Relaxed structures from a DFT study of Sn substituting for Si at the (112)[1-10] symmetric tilt grain boundary in C11b MoSi2

They can include metastable forms and reference structures, such as a clean host or a free molecule. Learned potentials proposed many of the starting structures, and made any amorphous part.

A bicrystal and its third vector (Mo56Si111Sn), relaxed in r2SCAN:
168
Lattice="9.056 0 0 4.528 9.0347 0 0 0 28.2279" pbc="T T T"
Mo 1.13 0.516 0
Mo 5.658 0.517 0
Mo 5.658 5.034 0
Mo 10.186 5.033 0
Si 3.394 4.014 1.129
Si 7.922 4.014 1.129
Si 7.921 8.532 1.13
Si 12.45 8.532 1.13
Si 5.658 2.735 1.343
Si 10.186 2.734 1.343
Si 5.658 7.252 1.342
Si 10.186 7.252 1.343
Mo 3.393 1.692 2.202
Mo 7.922 1.692 2.202
Mo 3.393 6.209 2.2
Mo 7.922 6.209 2.2
Si 1.13 0.56 2.747
Si 5.658 0.559 2.744
Si 5.658 5.076 2.745
Si 10.186 5.076 2.745
Si 3.393 3.955 3.555
Si 7.921 3.955 3.555
Si 7.921 8.474 3.557
Si 12.45 8.474 3.557
Mo 5.658 2.821 4.09
Mo 10.186 2.821 4.093
Mo 5.658 7.338 4.089
Mo 10.186 7.339 4.09
Si 3.393 1.702 4.743
Si 7.922 1.702 4.743
Si 3.393 6.219 4.741
Si 7.922 6.219 4.741
Si 1.13 0.553 5.419
Si 5.658 0.551 5.41
Si 5.658 5.069 5.411
Si 10.186 5.069 5.411
Mo 3.393 3.953 6.089
Mo 7.922 3.953 6.089
Mo 7.92 8.474 6.088
Mo 12.451 8.474 6.088
Si 5.658 2.831 6.697
Si 10.186 2.835 6.707
Si 5.658 7.355 6.69
Si 10.186 7.353 6.702
Si 3.393 1.683 7.396
Si 7.923 1.683 7.396
Si 3.392 6.206 7.393
Si 7.924 6.206 7.393
Mo 1.13 0.57 8.037
Mo 5.658 0.565 8.011
Mo 5.658 5.08 8.007
Mo 10.186 5.083 8.011
Si 3.393 3.97 8.688
Si 7.923 3.969 8.688
Si 7.922 8.492 8.7
Si 12.45 8.492 8.7
Si 5.658 7.332 9.28
Si 5.658 2.818 9.352
Si 10.186 2.806 9.367
Si 10.186 7.332 9.351
Mo 3.394 1.698 10.023
Mo 7.923 1.698 10.023
Mo 3.394 6.222 10.003
Mo 7.923 6.221 10.003
Si 5.658 0.552 10.537
Si 10.186 5.077 10.544
Si 5.658 5.092 10.555
Si 1.131 0.577 10.668
Si 3.391 3.964 11.344
Si 7.926 3.964 11.344
Si 7.903 8.49 11.368
Si 12.471 8.49 11.369
Mo 5.659 7.267 11.849
Mo 5.658 2.825 11.883
Mo 10.186 2.872 11.91
Mo 10.187 7.338 11.896
Si 3.434 1.77 12.705
Si 7.882 1.77 12.705
Si 3.342 6.272 12.724
Si 7.975 6.271 12.724
Si 5.658 0.504 12.961
Si 5.658 4.998 12.975
Si 10.186 5.029 12.984
Sn 1.13 1.191 14.114
Mo 3.394 4.008 14.114
Mo 7.922 4.008 14.114
Si 5.657 7.63 14.114
Mo 8.046 8.465 14.113
Mo 12.325 8.465 14.114
Si 10.186 5.028 15.244
Si 5.657 0.503 15.267
Si 5.658 4.997 15.253
Si 3.433 1.769 15.523
Si 7.882 1.769 15.523
Si 3.341 6.271 15.504
Si 7.974 6.271 15.504
Mo 5.658 2.825 16.345
Mo 10.186 2.871 16.318
Mo 10.185 7.337 16.332
Mo 5.657 7.266 16.378
Si 3.39 3.963 16.884
Si 7.925 3.963 16.884
Si 7.901 8.489 16.859
Si 12.469 8.489 16.859
Si 1.129 0.575 17.559
Si 5.657 0.551 17.691
Si 5.657 5.092 17.672
Si 10.185 5.076 17.684
Mo 3.393 1.697 18.205
Mo 7.922 1.698 18.205
Mo 3.393 6.221 18.225
Mo 7.922 6.221 18.225
Si 5.657 2.817 18.876
Si 10.185 2.805 18.861
Si 5.658 7.331 18.947
Si 10.185 7.331 18.876
Si 3.393 3.969 19.54
Si 7.923 3.969 19.539
Si 7.922 8.491 19.528
Si 12.449 8.491 19.528
Mo 1.13 0.569 20.191
Mo 5.658 0.564 20.217
Mo 5.658 5.079 20.221
Mo 10.186 5.082 20.217
Si 3.393 1.682 20.832
Si 7.922 1.682 20.832
Si 3.391 6.205 20.834
Si 7.924 6.205 20.834
Si 5.658 2.83 21.53
Si 10.186 2.834 21.52
Si 5.658 7.353 21.538
Si 10.186 7.352 21.526
Mo 3.393 3.952 22.138
Mo 7.922 3.952 22.138
Mo 7.92 8.473 22.139
Mo 12.451 8.473 22.139
Si 1.13 0.553 22.808
Si 5.658 0.55 22.818
Si 5.658 5.068 22.817
Si 10.186 5.068 22.816
Si 3.393 1.701 23.484
Si 7.922 1.701 23.484
Si 3.393 6.219 23.487
Si 7.922 6.219 23.487
Mo 5.658 2.82 24.138
Mo 10.186 2.82 24.135
Mo 5.658 7.338 24.139
Mo 10.186 7.338 24.137
Si 3.394 3.955 24.672
Si 7.922 3.955 24.673
Si 7.922 8.473 24.671
Si 12.45 8.473 24.671
Si 1.13 0.559 25.481
Si 5.658 0.559 25.484
Si 5.658 5.076 25.483
Si 10.186 5.075 25.483
Mo 3.394 1.692 26.026
Mo 7.922 1.692 26.026
Mo 3.394 6.209 26.027
Mo 7.922 6.209 26.027
Si 5.658 2.735 26.885
Si 10.186 2.734 26.885
Si 5.658 7.252 26.885
Si 10.186 7.252 26.885
Si 3.394 4.014 27.099
Si 7.922 4.014 27.099
Si 7.921 8.532 27.098
Si 12.45 8.532 27.098
